Relaxed structures: P2/c MgWO4(110) on I-42d CuBS2(101)

2 cells of MgWO4(110) on 3 of CuBS2(101), with [1-11] along [1-3-1]; the film is strained by +4.9% and +1.9% in the plane and −2.9% along its normal. The learned potential PET-MAD placed the film on the substrate, for up to three pairs of terminations. DFT then relaxed up to 6 Å on each side of the interface, with the rest of the substrate held and the rest of the film rigid, and the same atoms of each slab alone.

The strained slab of P2/c MgWO4(110) alone (24 Mg, 96 O and 24 W atoms), relaxed in r2SCAN+rVV10:
144
Lattice="7.4615 5.1469 0 -7.4615 5.1469 0 0 0 35.84" pbc="T T F"
O -0.595 4.332 6.836
O -0.595 9.479 6.836
O -1.795 1.382 8.013
O -1.795 6.528 8.013
W -0.82 4.996 8.377
W 6.641 4.997 8.377
O -2.752 4.078 8.743
O 4.71 4.078 8.743
O -6.582 5.709 8.71
O 0.879 5.709 8.71
Mg -4.501 5.103 8.92
Mg 2.961 5.103 8.92
O -4.094 6.958 9.437
O 3.368 6.958 9.437
O -0.523 3.323 9.459
O -0.523 8.47 9.459
W -2.35 2.398 9.707
W -2.35 7.545 9.707
Mg 1.206 2.294 9.844
Mg 1.206 7.44 9.844
O -1.52 5.998 10.392
O 5.942 5.998 10.392
O -5.271 4.119 10.474
O 2.19 4.119 10.474
O -2.55 3.1 11.376
O -2.55 8.247 11.376
O 1.215 1.3 11.562
O 1.215 6.447 11.562
Mg -1.635 4.83 12.054
Mg 5.826 4.83 12.054
W -5.272 4.816 12.156
W 2.189 4.816 12.156
O 0.203 3.804 12.292
O -3.686 5.606 12.265
O 3.776 5.606 12.265
O 0.203 8.95 12.292
O -1.1 1.487 13.091
O 2.503 3.224 13.075
O -1.1 6.634 13.091
O 2.503 8.371 13.075
W 0.514 2.219 13.236
W 0.514 7.366 13.236
Mg -3.104 2.267 13.272
Mg -3.104 7.414 13.272
O -5.982 5.729 13.822
O 1.48 5.729 13.822
O -2.222 4.071 13.971
O 5.239 4.071 13.971
O 0.498 2.942 14.897
O 0.498 8.089 14.897
O -3.205 6.433 15.042
O 4.256 6.433 15.042
Mg -6.078 4.75 15.597
Mg 1.383 4.75 15.597
W -2.236 4.798 15.631
W 5.225 4.798 15.631
O -4.229 3.789 15.79
O 3.232 3.789 15.79
O -0.621 5.525 15.774
O 6.84 5.525 15.774
O 1.918 1.465 16.58
O -1.94 3.202 16.565
O 1.918 6.612 16.58
O -1.94 8.349 16.565
W -3.929 7.344 16.725
W 3.533 7.344 16.725
Mg -0.086 2.245 16.761
Mg -0.086 7.392 16.761
O -2.964 5.706 17.312
O 4.498 5.706 17.312
O 0.796 4.048 17.461
O 0.796 9.195 17.461
O -3.945 2.92 18.387
O 3.516 2.919 18.387
O -0.187 1.264 18.531
O -0.187 6.41 18.531
Mg -3.06 4.727 19.087
Mg 4.402 4.727 19.087
W -6.679 4.776 19.121
W 0.782 4.776 19.121
O -1.211 3.767 19.279
O -5.065 5.503 19.263
O 2.397 5.503 19.263
O -1.211 8.914 19.279
O 1.079 3.18 20.054
O -2.525 6.59 20.07
O 4.937 6.59 20.07
O 1.079 8.327 20.054
W -0.911 2.175 20.215
W -0.911 7.322 20.215
Mg 2.933 2.223 20.251
Mg 2.933 7.37 20.251
O 0.055 0.537 20.802
O 0.055 5.684 20.802
O -3.647 4.026 20.95
O 3.815 4.026 20.95
O -0.927 2.897 21.876
O -0.927 8.044 21.876
O -4.63 6.388 22.021
O 2.831 6.388 22.021
Mg -0.041 4.705 22.576
W -3.661 4.754 22.61
W 3.801 4.754 22.61
Mg -0.041 9.852 22.576
O 1.808 3.745 22.769
O -2.046 5.481 22.753
O 5.415 5.481 22.753
O 1.808 8.892 22.769
O -3.353 3.167 23.545
O 4.109 3.167 23.545
O 0.533 1.36 23.574
O 0.533 6.507 23.574
W 2.117 2.154 23.68
W 2.117 7.301 23.68
Mg -1.506 2.137 23.784
Mg -1.506 7.284 23.784
O -4.372 5.666 24.273
O 3.09 5.666 24.273
O -0.595 3.867 24.465
O -0.595 9.014 24.465
O 2.12 2.853 25.361
O -1.619 6.122 25.447
O 5.842 6.122 25.447
O 2.12 8 25.361
Mg -4.36 4.677 25.996
Mg 3.102 4.677 25.996
W -0.794 4.573 26.13
W -0.794 9.72 26.13
O -2.63 3.647 26.384
O 4.831 3.647 26.384
O -6.515 5.159 26.407
O 0.947 5.159 26.407
Mg 1.344 1.873 26.904
Mg 1.344 7.02 26.904
O -0.399 2.899 27.102
O -4.047 6.409 27.124
O 3.415 6.409 27.124
O -0.399 8.045 27.102
W -2.344 1.978 27.462
W -2.344 7.125 27.462
O -1.372 5.594 27.818
O 6.089 5.594 27.818
O -2.571 2.635 29.006
O -2.571 7.782 29.006
